Relaxed crystal structures

Ba2MnAlN3 (P63mc), relaxed in r2SCAN:
{"group": "P6_3mc", "cell": {"a": 5.85, "c": 9.597}, "sites": [["Ba", "2a", 0, 0, 0], ["Ba", "2b", "1/3", "2/3", 0.2451], ["Mn", "2b", "1/3", "2/3", 0.5638], ["Al", "2b", "1/3", "2/3", 0.9232], ["N", "6c", 0.4998, 0.5002, 0.5055]]}

Ba2MnAlN3 (P21), relaxed in r2SCAN:
{"group": "P2_1", "cell": {"a": 6.258, "b": 5.227, "c": 8.068, "beta": 101.29}, "sites": [["Ba", "2a", 0.6037, 0.25, 0.1164], ["Ba", "2a", 0.2611, 0.1767, 0.5422], ["Al", "2a", 0.0903, 0.1358, 0.1354], ["Mn", "2a", 0.1214, 0.6414, 0.202], ["N", "2a", 0.1264, 0.3909, 0.9715], ["N", "2a", 0.9857, 0.3456, 0.2983], ["N", "2a", 0.6656, 0.4333, 0.7669]]}

Ba2MnAlN3 (P21), relaxed in r2SCAN:
{"group": "P2_1", "cell": {"a": 5.639, "b": 6.484, "c": 6.866, "beta": 105.14}, "sites": [["Ba", "2a", 0.0614, 0, 0.1909], ["Ba", "2a", 0.4003, 0.15, 0.8398], ["Mn", "2a", 0.4291, 0.7543, 0.6049], ["Al", "2a", 0.1529, 0.4355, 0.4328], ["N", "2a", 0.0441, 0.7134, 0.4926], ["N", "2a", 0.2516, 0.3775, 0.1935], ["N", "2a", 0.4713, 0.4369, 0.6195]]}

Ba2MnAlN3 (P-1), relaxed in r2SCAN:
{"group": "P-1", "cell": {"a": 7.721, "b": 5.798, "c": 6.215, "alpha": 74.01, "beta": 102.04, "gamma": 116.84}, "sites": [["Ba", "2i", 0.5534, 0.8395, 0.3109], ["Ba", "2i", 1.0537, 0.3457, 0.3111], ["Al", "2i", 0.1696, 0.992, 0.0768], ["Mn", "2i", 0.3329, 0.5217, -0.0962], ["N", "2i", 0.9187, 0.8096, 0.1981], ["N", "2i", 0.3863, 0.2731, 0.2009], ["N", "2i", 0.2488, 0.7623, 0.0074]]}

Ba2MnAlN3 (P-1), relaxed in r2SCAN:
{"group": "P-1", "cell": {"a": 7.309, "b": 5.7, "c": 6.224, "alpha": 74.24, "beta": 89.86, "gamma": 108.26}, "sites": [["Ba", "2i", 0.6932, 0.2959, 0.3101], ["Ba", "2i", 0.202, 0.284, 0.3139], ["Al", "2i", 0.0788, 0.8174, 0.0721], ["Mn", "2i", 0.4262, 0.183, 0.9036], ["N", "2i", 0.8658, 0.889, 0.1973], ["N", "2i", 0.3236, 0.8788, 0.1999], ["N", "1e", 0.5, 0.5, 0], ["N", "1c", 0, 0.5, 0]]}

Ba2MnAlN3 (P-1), relaxed in r2SCAN:
{"group": "P-1", "cell": {"a": 8.843, "b": 5.131, "c": 6.471, "alpha": 63.8, "beta": 108.28, "gamma": 98.91}, "sites": [["Ba", "2i", 0.1627, 0.7403, 0.5625], ["Ba", "2i", 0.381, 0.3758, 0.2804], ["Al", "2i", 0.9913, 0.2542, -0.0017], ["Mn", "2i", 0.3572, 0.0563, 0.9571], ["N", "2i", 0.1479, 0.0797, 0.9543], ["N", "2i", 0.0712, 0.375, 0.2509], ["N", "2i", 0.53, -0.0209, 0.2295]]}

Ba2MnAlN3 (P1), relaxed in r2SCAN:
{"group": "P1", "cell": {"a": 7.477, "b": 7.891, "c": 10.496, "alpha": 98.94, "beta": 96.39, "gamma": 97.21}, "sites": [["Ba", "1a", 0, 0, 0], ["Ba", "1a", 0.0042, 0.5414, 0.8711], ["Ba", "1a", 0.2419, 0.7381, 0.4367], ["Ba", "1a", 0.2497, 0.2621, 0.312], ["Ba", "1a", 0.4992, 0.5055, 0.005], ["Ba", "1a", 0.5199, 0.0255, 0.8684], ["Ba", "1a", 0.7409, 0.2402, 0.4405], ["Ba", "1a", 0.7597, 0.7674, 0.3027], ["Mn", "1a", 0.1337, 0.1297, 0.6447], ["Mn", "1a", 0.3428, 0.4249, 0.6596], ["Mn", "1a", 0.6185, 0.6311, 0.6605], ["Mn", "1a", 0.8768, 0.8908, 0.6491], ["Al", "1a", 0.0054, 0.5004, 0.1539], ["Al", "1a", 0.243, 0.7589, 0.1503], ["Al", "1a", 0.489, 0.9976, 0.1519], ["Al", "1a", 0.7541, 0.2652, 0.1502], ["N", "1a", 0.2621, 0.5343, 0.1832], ["N", "1a", 0.3127, 0.2799, 0.769], ["N", "1a", 0.3521, 0.8326, 0.0113], ["N", "1a", 0.3789, 0.9316, 0.2896], ["N", "1a", 0.4757, 0.4455, 0.5323], ["N", "1a", 0.4983, 0.2277, 0.1263], ["N", "1a", 0.7434, 0.0325, 0.1683], ["N", "1a", 0.7849, 0.7847, 0.7803], ["N", "1a", 0.866, 0.3317, 0.0121], ["N", "1a", 0.8908, 0.4279, 0.2905], ["N", "1a", 0.9799, 0.9821, 0.5124], ["N", "1a", 0.9865, 0.7255, 0.1211]]}

Ba2MnAlN3 (Cmce), relaxed in r2SCAN:
{"group": "Cmce", "cell": {"a": 5.252, "b": 11.508, "c": 16.616}, "sites": [["Ba", "8f", 0, 0.1581, 0.0527], ["Ba", "8f", 0, 0.1812, 0.8229], ["Mn", "8f", 0, 0.0148, 0.5769], ["Al", "8e", 0.25, 0.072, 0.25], ["N", "8f", 0, 0.0219, 0.6913], ["N", "8f", 0, 0.117, 0.4897], ["N", "8f", 0, 0.1664, 0.2037]]}

Ba2MnAlN3 (P-1), relaxed in r2SCAN:
{"group": "P-1", "cell": {"a": 11.336, "b": 7.27, "c": 6.288, "alpha": 90.06, "beta": 66.96, "gamma": 89.75}, "sites": [["Ba", "2i", 0.1514, 0.3783, 0.2692], ["Ba", "2i", 0.1415, 0.8686, 0.2738], ["Ba", "2i", 0.3442, 0.3699, 0.6009], ["Ba", "2i", 0.3418, 0.8725, 0.5882], ["Al", "2i", 0.0891, 0.1242, 0.9099], ["Mn", "2i", 0.0955, 0.6181, 0.8864], ["Mn", "2i", 0.4173, 0.1102, 0.9664], ["Al", "2i", 0.433, 0.6255, 0.9452], ["N", "2i", 0.2436, 0.1231, 0.9501], ["N", "2i", 0.264, 0.6229, 0.9491], ["N", "2i", 0.9447, 0.1083, 0.2081], ["N", "2i", 0.9449, 0.6445, 0.2099], ["N", "2i", 0.4897, 0.1392, 0.205], ["N", "2i", 0.4749, 0.6042, 0.2096]]}

Ba2MnAlN3 (P-1), relaxed in r2SCAN:
{"group": "P-1", "cell": {"a": 7.309, "b": 5.702, "c": 7.198, "alpha": 85.6, "beta": 59.65, "gamma": 108.17}, "sites": [["Ba", "2i", 0.5363, 0.2896, 0.3119], ["Ba", "2i", 0.0487, 0.29, 0.3128], ["Al", "2i", 0.042, 0.8167, 0.0723], ["Mn", "2i", 0.473, 0.1827, 0.9029], ["N", "2i", 0.7683, 0.891, 0.1994], ["N", "2i", 0.2262, 0.8787, 0.1969], ["N", "1e", 0.5, 0.5, 0], ["N", "1c", 0, 0.5, 0]]}

Ba2MnAlN3 (P-1), relaxed in r2SCAN:
{"group": "P-1", "cell": {"a": 9.173, "b": 5.096, "c": 6.632, "alpha": 62.29, "beta": 111.74, "gamma": 101.66}, "sites": [["Ba", "2i", 0.1516, 0.7473, 0.5508], ["Ba", "2i", 0.375, 0.3587, 0.2863], ["Al", "2i", 0.991, 0.2523, -0.0018], ["Mn", "2i", 0.3473, 0.0725, 0.9284], ["N", "2i", 0.1497, 0.0852, 0.9775], ["N", "2i", 0.0695, 0.3681, 0.2545], ["N", "2i", 0.5457, 0.026, 0.2345]]}

Ba2MnAlN3 (P-1), relaxed in r2SCAN:
{"group": "P-1", "cell": {"a": 6.635, "b": 5.92, "c": 6.547, "alpha": 88.11, "beta": 91.23, "gamma": 111.47}, "sites": [["Ba", "2i", 0.7261, 0.3074, 0.0664], ["Ba", "2i", 0.6048, 0.7752, 0.3995], ["Mn", "2i", 0.9306, 0.3071, 0.6202], ["Al", "2i", 0.1185, 0.1111, 0.1605], ["N", "2i", 0.1136, 0.2036, 0.8764], ["N", "2i", 0.0748, 0.3478, 0.332], ["N", "2i", 0.3327, -0.0063, 0.2647]]}

Ba2MnAlN3 (P-1), relaxed in r2SCAN:
{"group": "P-1", "cell": {"a": 6.72, "b": 6.065, "c": 6.571, "alpha": 84.36, "beta": 89.86, "gamma": 113.74}, "sites": [["Ba", "2i", 0.72, 0.3034, 0.0686], ["Ba", "2i", 0.626, 0.793, 0.4175], ["Al", "2i", 0.9349, 0.3132, 0.636], ["Mn", "2i", 0.1353, 0.1161, 0.1415], ["N", "2i", 0.0995, 0.2342, 0.8523], ["N", "2i", 0.0524, 0.3602, 0.3588], ["N", "2i", 0.3295, 0.9598, 0.2755]]}

Ba2MnAlN3 (C2/c), relaxed in r2SCAN:
{"group": "C2/c", "cell": {"a": 5.856, "b": 11.22, "c": 15.855, "beta": 92.4}, "sites": [["Ba", "8f", 0.2352, 0.0253, 0.324], ["Ba", "8f", 0.2469, 0.3484, 0.388], ["Mn", "8f", 0.2382, 0.356, 0.9636], ["Al", "8f", 0.2402, 0.2632, 0.8108], ["N", "4e", 0, 0.2537, 0.25], ["N", "4e", 0, 0.8112, 0.25], ["N", "8f", 0.207, 0.4241, 0.85], ["N", "8f", 0.2348, 0.311, 0.0802]]}

Ba2MgAlN3 (C2/c), relaxed in r2SCAN:
{"group": "C2/c", "cell": {"a": 5.868, "b": 11.323, "c": 16.245, "beta": 92.02}, "sites": [["Ba", "8f", 0.2388, 0.0315, 0.3187], ["Ba", "8f", 0.2458, 0.3519, 0.3814], ["Mg", "8f", 0.2353, 0.3492, 0.9616], ["Al", "8f", 0.2422, 0.2571, 0.8127], ["N", "4e", 0, 0.2586, 0.25], ["N", "4e", 0, 0.8094, 0.25], ["N", "8f", 0.2086, 0.4215, 0.8485], ["N", "8f", 0.2314, 0.3249, 0.0832]]}

Ba2MgAlN3 (P-1), relaxed in r2SCAN:
{"group": "P-1", "cell": {"a": 7.797, "b": 5.878, "c": 6.236, "alpha": 72.12, "beta": 101.58, "gamma": 117.03}, "sites": [["Ba", "2i", 0.5455, 0.8368, 0.3062], ["Ba", "2i", 1.0511, 0.3304, 0.3106], ["Al", "2i", 0.1672, 0.9867, 0.0786], ["Mg", "2i", 0.3292, 0.5199, -0.0868], ["N", "2i", 0.9139, 0.7999, 0.1983], ["N", "2i", 0.3852, 0.2471, 0.2088], ["N", "2i", 0.2432, 0.7607, 0.004]]}
